Relaxed structures from a DFT study of the gas-phase ligand exchange AlCl3 + Al(N(CH3)2)3 → Al(N(CH3)2)Cl2 + Al(N(CH3)2)2Cl

They can include metastable forms and fragments. Learned potentials proposed many of the starting structures.

A free molecule (1 Al, 6 C, 18 H and 3 N atoms, singlet), relaxed in ωB97X-D3(BJ):
28
pbc="F F F"
Al 0 -0.001 0
C -0.957 -1 2.491
H -1.442 -0.379 3.271
H -1.312 -2.04 2.636
H 0.127 -0.986 2.685
N -1.248 -0.508 1.16
C -2.669 -0.474 0.877
H -3.129 -1.477 0.974
H -2.855 -0.123 -0.149
H -3.214 0.202 1.568
C 2.825 -0.022 -0.371
H 3.331 -0.57 -1.192
H 2.581 0.986 -0.742
H 3.565 0.095 0.446
N 1.631 -0.705 0.083
C 1.912 -2.023 0.615
H 0.983 -2.527 0.924
H 2.582 -1.981 1.498
H 2.407 -2.67 -0.137
C -1.398 2.231 -1.086
H -2.202 2.139 -1.844
H -1.868 2.164 -0.092
H -0.974 3.25 -1.185
N -0.382 1.211 -1.244
C 0.287 1.287 -2.527
H -0.428 1.186 -3.367
H 0.816 2.252 -2.663
H 1.031 0.482 -2.628

A free molecule (1 Al, 2 C, 2 Cl, 6 H and 1 N atoms, singlet), relaxed in ωB97X-D3(BJ):
12
pbc="F F F"
Al 1.646 -0.151 -0.666
C -1.173 -0.013 -0.83
H -1.839 -0.85 -0.547
H -1.747 0.925 -0.715
H -0.919 -0.127 -1.894
N 0.029 0.001 -0.012
C -0.252 0.148 1.406
H -0.883 -0.681 1.778
H -0.789 1.094 1.612
H 0.68 0.153 1.991
Cl 3.303 -0.133 0.596
Cl 1.943 -0.364 -2.717

A free molecule (1 Al, 4 C, 1 Cl, 12 H and 2 N atoms, singlet), relaxed in ωB97X-D3(BJ):
20
pbc="F F F"
Al 0.589 0.428 -0.655
C 2.465 -1.61 -0.069
H 2.886 -1.207 -1.002
H 3.243 -1.524 0.715
H 2.268 -2.689 -0.222
N 1.256 -0.895 0.303
C 0.696 -1.37 1.554
H 0.353 -2.421 1.483
H -0.163 -0.755 1.862
H 1.443 -1.323 2.369
C -1.476 2.329 -1.035
H -0.631 2.848 -1.511
H -2.276 2.224 -1.793
H -1.867 2.982 -0.231
N -1.063 1.036 -0.518
C -2.162 0.303 0.082
H -2.561 0.814 0.981
H -3.002 0.191 -0.63
H -1.849 -0.708 0.38
Cl 1.852 1.349 -2.064

The products' complex (2 Al, 6 C, 3 Cl, 18 H and 3 N atoms, singlet), relaxed in ωB97X-D3(BJ):
32
pbc="F F F"
Al 0.961 -1.793 -0.434
Cl 2.503 -2.668 -1.576
Cl -0.104 -3.138 0.801
Cl 0.791 2.486 -1.243
Al 0.044 0.782 -0.214
C 1.494 -0.339 2.029
H 0.526 -0.722 2.371
H 2.282 -1.021 2.389
H 1.655 0.654 2.478
N 1.524 -0.246 0.556
C 2.853 0.246 0.121
H 3.049 1.244 0.541
H 3.644 -0.448 0.447
H 2.9 0.326 -0.973
C -1.639 -1.149 -1.571
H -1.711 -2.052 -2.2
H -2.261 -0.357 -2.019
H -2.043 -1.389 -0.581
N -0.236 -0.701 -1.466
C 0.292 -0.415 -2.821
H 1.334 -0.076 -2.769
H 0.258 -1.321 -3.446
H -0.298 0.381 -3.302
C -1.87 2.448 1.08
H -2.944 2.481 0.811
H -1.345 3.188 0.459
H -1.789 2.776 2.136
N -1.312 1.121 0.889
C -1.993 0.134 1.702
H -1.919 0.369 2.783
H -1.572 -0.873 1.56
H -3.073 0.074 1.459

An intermediate (2 Al, 6 C, 3 Cl, 18 H and 3 N atoms, singlet), relaxed in ωB97X-D3(BJ):
32
pbc="F F F"
Al 2.278 -1.81 -0.239
Cl 2.968 -3.219 1.154
Cl 0.312 -2.479 -1.08
Cl 3.599 -1.325 -1.798
Al -0.274 -0.345 -0.339
C -2.153 0.689 1.452
H -3.256 0.752 1.352
H -1.925 0.727 2.538
H -1.733 1.601 0.996
N -1.617 -0.502 0.823
C -2.118 -1.714 1.431
H -1.862 -1.778 2.51
H -1.702 -2.606 0.94
H -3.222 -1.782 1.36
C 2.207 1.006 0.336
H 3.172 0.994 0.868
H 2.401 1.169 -0.729
H 1.607 1.85 0.715
N 1.484 -0.268 0.543
C 1.26 -0.477 1.998
H 0.724 -1.419 2.173
H 0.655 0.343 2.412
H 2.222 -0.523 2.532
C 0.578 0.977 -2.737
H 0.897 2.036 -2.81
H 1.476 0.369 -2.549
H 0.199 0.68 -3.735
N -0.424 0.776 -1.71
C -1.676 1.434 -2.033
H -1.566 2.536 -2.07
H -2.063 1.112 -3.02
H -2.448 1.197 -1.285

The reactants' complex (2 Al, 6 C, 3 Cl, 18 H and 3 N atoms, singlet), relaxed in ωB97X-D3(BJ):
32
pbc="F F F"
Al -0.146 3.185 -0.197
Cl -0.769 1.832 1.313
Cl -1.339 3.349 -1.895
Cl 0.802 4.909 0.499
Al -0.003 -0.411 0.099
C 0.465 -1.208 2.797
H -0.291 -1.026 3.587
H 1.097 -2.052 3.138
H 1.106 -0.313 2.75
N -0.149 -1.473 1.513
C -1.041 -2.614 1.541
H -0.508 -3.547 1.813
H -1.5 -2.769 0.551
H -1.862 -2.481 2.275
C 1.562 1.538 -1.098
H 2.443 1.701 -1.745
H 0.68 1.584 -1.759
H 1.64 2.481 -0.441
N 1.587 0.342 -0.339
C 2.821 0.15 0.398
H 2.795 -0.812 0.929
H 2.995 0.946 1.152
H 3.698 0.136 -0.276
C -2.617 -0.326 -0.97
H -3.153 -1.2 -1.39
H -2.82 -0.305 0.114
H -3.073 0.584 -1.408
N -1.192 -0.39 -1.224
C -0.875 -0.439 -2.635
H -1.343 -1.312 -3.132
H -1.226 0.466 -3.172
H 0.213 -0.525 -2.786
